Relaxed structures: Fm-3m Au(111) on F-43m GaSb(111)A

9 cells of Au(111) on 4 of GaSb(111)A, with [01-1] along [10-1]; the film is strained by −0.9% and −0.9% in the plane and +1.4% along its normal. The learned potential PET-MAD placed the film on the substrate, for up to three pairs of terminations. DFT then relaxed up to 6 Å on each side of the interface, with the rest of the substrate held and the rest of the film rigid, and the same atoms of each slab alone.

The interface (45 Au, 28 Ga and 28 Sb atoms), relaxed in r2SCAN+rVV10:
101
Lattice="8.6404 0 0 -4.3202 7.4828 0 0 0 50.4" pbc="T T F"
Ga 6.496 1.234 7.666
Sb -2.151 6.231 8.782
Sb -0.083 2.436 9.049
Sb 4.427 2.434 9.044
Sb 2.173 6.338 9.049
Ga 2.172 3.735 9.624
Ga -2.151 3.876 9.971
Ga -4.188 7.411 9.971
Ga -0.111 7.408 9.969
Sb 2.162 3.74 12.437
Sb -2.159 3.747 12.611
Sb -4.312 7.479 12.609
Sb -0.005 7.479 12.608
Ga 2.16 1.247 13.444
Ga 6.48 1.247 13.444
Ga 0 4.989 13.444
Ga 4.32 4.989 13.444
Sb 2.16 1.247 16.09
Sb 6.48 1.247 16.09
Sb 0 4.989 16.09
Sb 4.32 4.989 16.09
Ga 0 2.494 16.972
Ga 4.32 2.494 16.972
Ga -2.16 6.236 16.972
Ga 2.16 6.236 16.972
Sb 0 2.494 19.617
Sb 4.32 2.494 19.617
Sb -2.16 6.236 19.617
Sb 2.16 6.236 19.617
Ga 0 0 20.499
Ga 4.32 0 20.499
Ga -2.16 3.741 20.499
Ga 2.16 3.741 20.499
Sb 0 0 23.145
Sb 4.32 0 23.145
Sb -2.16 3.741 23.145
Sb 2.16 3.741 23.145
Ga 2.16 1.247 24.027
Ga 6.48 1.247 24.027
Ga 0 4.989 24.027
Ga 4.32 4.989 24.027
Sb 2.139 1.232 26.665
Sb 6.505 1.229 26.664
Sb -0.019 4.996 26.706
Sb 4.32 5.007 26.666
Ga 4.321 2.489 27.421
Ga 0.001 2.502 27.584
Ga -2.17 6.237 27.63
Ga 2.151 6.225 27.585
Sb 4.359 2.457 30.064
Sb 0.009 2.189 30.284
Sb 2.412 6.352 30.288
Sb -2.595 6.469 30.322
Ga -2.052 3.834 30.749
Ga -0.043 7.321 30.745
Ga 2.142 3.731 30.809
Au 4.346 2.443 33.035
Au 7.227 2.438 33.019
Au 5.777 4.938 33.039
Au -1.421 7.438 33.032
Au 1.47 7.433 33.018
Au 1.469 2.439 33.068
Au 0.031 4.934 33.125
Au 2.911 4.935 33.075
Au 4.339 7.435 33.087
Au 4.4 0.747 35.448
Au 1.527 0.741 35.463
Au 7.268 0.754 35.451
Au 0.082 3.229 35.497
Au 2.97 3.235 35.473
Au 5.841 3.241 35.451
Au -1.36 5.737 35.492
Au 1.53 5.741 35.497
Au 4.409 5.733 35.466
Au 0.154 1.536 37.844
Au 3.034 1.536 37.844
Au 5.914 1.536 37.844
Au -1.286 4.03 37.844
Au 1.594 4.03 37.844
Au 4.474 4.03 37.844
Au -2.726 6.525 37.844
Au 0.154 6.525 37.844
Au 3.034 6.525 37.844
Au -1.282 2.366 40.251
Au 1.598 2.366 40.251
Au 4.478 2.366 40.251
Au -2.722 4.86 40.251
Au 0.158 4.86 40.251
Au 3.038 4.86 40.251
Au -4.162 7.354 40.251
Au -1.282 7.354 40.251
Au 1.598 7.354 40.251
Au 1.597 0.705 42.718
Au 4.478 0.705 42.718
Au 7.358 0.705 42.718
Au 0.157 3.199 42.718
Au 3.037 3.199 42.718
Au 5.918 3.199 42.718
Au -1.283 5.693 42.718
Au 1.597 5.693 42.718
Au 4.478 5.693 42.718

The strained slab of Fm-3m Au(111) alone (45 Au atoms), relaxed in r2SCAN+rVV10:
45
Lattice="8.6404 0 0 -4.3202 7.4828 0 0 0 23.04" pbc="T T F"
Au 1.45 2.449 6.715
Au 4.33 2.449 6.715
Au 7.21 2.449 6.715
Au 0.01 4.943 6.715
Au 2.89 4.943 6.715
Au 5.77 4.943 6.715
Au -1.43 7.437 6.715
Au 1.45 7.437 6.715
Au 4.33 7.437 6.715
Au 1.461 0.78 9.136
Au 4.341 0.78 9.136
Au 7.222 0.78 9.136
Au 0.021 3.274 9.136
Au 2.901 3.274 9.136
Au 5.782 3.274 9.136
Au -1.419 5.768 9.136
Au 1.461 5.768 9.136
Au 4.342 5.768 9.136
Au 0.061 1.591 11.522
Au 2.942 1.591 11.522
Au 5.822 1.591 11.522
Au -1.379 4.085 11.522
Au 1.502 4.085 11.522
Au 4.382 4.085 11.522
Au -2.819 6.579 11.522
Au 0.061 6.579 11.522
Au 2.942 6.579 11.522
Au -1.375 2.42 13.929
Au 1.505 2.42 13.929
Au 4.386 2.42 13.929
Au -2.815 4.914 13.929
Au 0.065 4.914 13.929
Au 2.945 4.914 13.929
Au -4.255 7.409 13.929
Au -1.375 7.409 13.929
Au 1.505 7.409 13.929
Au 1.505 0.759 16.396
Au 4.385 0.759 16.396
Au 7.265 0.759 16.396
Au 0.065 3.253 16.396
Au 2.945 3.253 16.396
Au 5.825 3.253 16.396
Au -1.375 5.747 16.396
Au 1.505 5.747 16.396
Au 4.385 5.747 16.396

The interface (45 Au, 28 Ga and 28 Sb atoms), relaxed in r2SCAN+rVV10:
101
Lattice="8.6404 0 0 -4.3202 7.4828 0 0 0 50.4" pbc="T T F"
Sb 4.328 2.41 7.465
Sb -2.087 6.268 7.471
Sb 2.109 6.266 7.476
Ga 2.681 4.026 8.693
Ga 5.975 4.029 8.693
Ga 4.331 6.895 8.695
Ga 0.008 7.478 8.668
Sb 0.008 0.006 11.287
Sb -2.148 3.733 11.288
Sb 2.162 3.735 11.289
Sb 0.007 7.478 11.315
Ga 2.177 1.242 12.182
Ga 6.477 1.24 12.182
Ga 0.006 4.994 12.182
Ga 4.328 4.988 12.197
Sb 2.16 1.247 14.84
Sb 6.48 1.247 14.84
Sb 0 4.989 14.84
Sb 4.32 4.989 14.84
Ga 0 2.494 15.721
Ga 4.32 2.494 15.721
Ga -2.16 6.236 15.721
Ga 2.16 6.236 15.721
Sb 0 2.494 18.367
Sb 4.32 2.494 18.367
Sb -2.16 6.236 18.367
Sb 2.16 6.236 18.367
Ga 0 0 19.249
Ga 4.32 0 19.249
Ga -2.16 3.741 19.249
Ga 2.16 3.741 19.249
Sb 0 0 21.894
Sb 4.32 0 21.894
Sb -2.16 3.741 21.894
Sb 2.16 3.741 21.894
Ga 2.16 1.247 22.776
Ga 6.48 1.247 22.776
Ga 0 4.989 22.776
Ga 4.32 4.989 22.776
Sb 2.16 1.247 25.422
Sb 6.48 1.247 25.422
Sb 0 4.989 25.422
Sb 4.32 4.989 25.422
Ga -0.01 2.49 26.311
Ga 4.335 2.492 26.274
Ga 2.161 6.25 26.267
Ga -2.173 6.232 26.388
Sb 4.455 2.453 28.914
Sb 2.207 6.351 28.901
Sb -0.03 2.474 28.965
Sb -2.256 6.205 29.097
Ga 2.216 3.761 29.283
Ga -0.055 7.431 29.806
Ga -2.107 3.737 30.113
Ga -0.009 0.057 30.151
Sb 2.487 3.985 31.874
Au 4.709 0.265 32.19
Au 7.872 0.415 32.493
Au 6.473 2.943 32.477
Au 4.779 5.328 32.903
Au 1.95 0.334 33.185
Au -0.993 5.379 33.207
Au 0.529 2.842 33.272
Au 3.878 2.488 33.446
Au 1.83 5.891 33.474
Au 6.167 1.112 34.723
Au 0.336 1.106 35.55
Au -2.474 6.114 35.524
Au -1.023 3.558 35.586
Au 1.908 3.619 35.608
Au 3.336 1.097 35.715
Au 4.838 3.619 35.702
Au 3.339 6.146 35.708
Au 0.406 6.161 35.739
Au -0.981 1.927 38.001
Au 1.899 1.927 38.001
Au 4.779 1.927 38.001
Au -2.421 4.421 38.001
Au 0.459 4.421 38.001
Au 3.339 4.421 38.001
Au -3.861 6.916 38.001
Au -0.981 6.916 38.001
Au 1.899 6.916 38.001
Au 1.903 0.262 40.408
Au 4.783 0.262 40.408
Au 7.663 0.262 40.408
Au 0.463 2.756 40.408
Au 3.343 2.756 40.408
Au 6.223 2.756 40.408
Au -0.977 5.251 40.408
Au 1.903 5.251 40.408
Au 4.783 5.251 40.408
Au 0.462 1.095 42.875
Au 3.343 1.095 42.875
Au 6.223 1.095 42.875
Au -0.978 3.59 42.875
Au 1.903 3.59 42.875
Au 4.783 3.59 42.875
Au -2.418 6.084 42.875
Au 0.463 6.084 42.875
Au 3.343 6.084 42.875

The slab of F-43m GaSb(111)A alone (28 Ga and 28 Sb atoms), relaxed in r2SCAN+rVV10:
56
Lattice="8.6404 0 0 -4.3202 7.4828 0 0 0 38.4" pbc="T T F"
Sb 4.328 2.41 7.014
Sb -2.087 6.268 7.019
Sb 2.109 6.266 7.024
Ga 2.681 4.026 8.242
Ga 5.975 4.029 8.242
Ga 4.331 6.895 8.244
Ga 0.008 7.478 8.216
Sb 0.008 0.006 10.836
Sb -2.148 3.733 10.837
Sb 2.162 3.735 10.838
Sb 0.007 7.478 10.864
Ga 2.177 1.242 11.731
Ga 6.477 1.24 11.73
Ga 0.006 4.994 11.73
Ga 4.328 4.988 11.746
Sb 2.16 1.247 14.388
Sb 6.48 1.247 14.388
Sb 0 4.989 14.388
Sb 4.32 4.989 14.388
Ga 0 2.494 15.27
Ga 4.32 2.494 15.27
Ga -2.16 6.236 15.27
Ga 2.16 6.236 15.27
Sb 0 2.494 17.916
Sb 4.32 2.494 17.916
Sb -2.16 6.236 17.916
Sb 2.16 6.236 17.916
Ga 0 0 18.797
Ga 4.32 0 18.797
Ga -2.16 3.741 18.797
Ga 2.16 3.741 18.797
Sb 0 0 21.443
Sb 4.32 0 21.443
Sb -2.16 3.741 21.443
Sb 2.16 3.741 21.443
Ga 2.16 1.247 22.325
Ga 6.48 1.247 22.325
Ga 0 4.989 22.325
Ga 4.32 4.989 22.325
Sb 2.16 1.247 24.971
Sb 6.48 1.247 24.971
Sb 0 4.989 24.971
Sb 4.32 4.989 24.971
Ga 2.158 6.237 25.441
Ga 0.028 2.478 25.983
Ga 4.29 2.481 25.986
Ga -2.164 6.269 25.986
Sb 2.152 6.239 27.937
Sb 0.079 2.448 28.752
Sb 4.206 2.449 28.751
Sb -2.178 6.358 28.751
Ga 6.459 3.755 28.896
Ga 2.131 4.152 29.55
Ga 0.35 7.281 29.545
Ga 3.949 7.301 29.55
Sb 2.141 6.246 31.437
